Relaxed structures: P63/mmc GaSe(0001) on P42/mnm SnO2(100)

5 cells of GaSe(0001) on 4 of SnO2(100), with [1-100] along [001]; the film is strained by +1.2% and −1.5% in the plane and +0.3% along its normal. The learned potential PET-MAD placed the film on the substrate, for up to three pairs of terminations. DFT then relaxed up to 6 Å on each side of the interface, with the rest of the substrate held and the rest of the film rigid, and the same atoms of each slab alone.

The strained slab of P63/mmc GaSe(0001) alone (30 Ga and 30 Se atoms), relaxed in r2SCAN+rVV10:
60
Lattice="-6.4097 0 0 -3.2048 -9.5039 0 0 0 34.56" pbc="T T F"
Se -3.198 -8.632 6.858
Se -6.404 -6.732 6.856
Se -3.2 -4.83 6.857
Se -6.405 -2.929 6.856
Se -3.2 -1.028 6.855
Ga -5.354 -8.633 8.02
Ga -8.558 -6.731 8.02
Ga -5.355 -4.832 8.021
Ga -2.15 -2.93 8.02
Ga -5.354 -1.03 8.02
Ga -5.348 -8.633 10.458
Ga -8.552 -6.733 10.459
Ga -5.349 -4.833 10.459
Ga -2.143 -2.932 10.459
Ga -5.348 -1.03 10.458
Se -3.194 -8.633 11.621
Se -6.399 -6.732 11.621
Se -3.194 -4.831 11.621
Se -6.399 -2.931 11.621
Se -3.194 -1.03 11.621
Se -5.356 -8.633 14.899
Se -8.561 -6.732 14.899
Se -5.356 -4.831 14.899
Se -2.152 -2.93 14.899
Se -5.356 -1.03 14.899
Ga -3.202 -8.633 16.061
Ga -6.407 -6.732 16.061
Ga -3.202 -4.831 16.061
Ga -6.407 -2.93 16.061
Ga -3.202 -1.03 16.061
Ga -3.204 -8.636 18.496
Ga -6.408 -6.736 18.496
Ga -3.204 -4.835 18.496
Ga -6.408 -2.934 18.496
Ga -3.204 -1.033 18.496
Se -5.357 -8.636 19.661
Se -8.562 -6.735 19.661
Se -5.357 -4.835 19.661
Se -2.152 -2.934 19.661
Se -5.357 -1.033 19.661
Se -3.198 -8.633 22.94
Se -6.403 -6.732 22.94
Se -3.198 -4.831 22.94
Se -6.403 -2.93 22.94
Se -3.198 -1.03 22.94
Ga -5.352 -8.633 24.102
Ga -8.557 -6.733 24.102
Ga -5.352 -4.832 24.102
Ga -2.147 -2.931 24.102
Ga -5.352 -1.03 24.102
Ga -5.359 -8.634 26.541
Ga -8.564 -6.733 26.541
Ga -5.359 -4.832 26.541
Ga -2.155 -2.931 26.541
Ga -5.359 -1.03 26.541
Se -3.205 -8.632 27.705
Se -6.41 -6.732 27.705
Se -3.205 -4.831 27.705
Se -6.41 -2.93 27.705
Se -3.205 -1.029 27.705
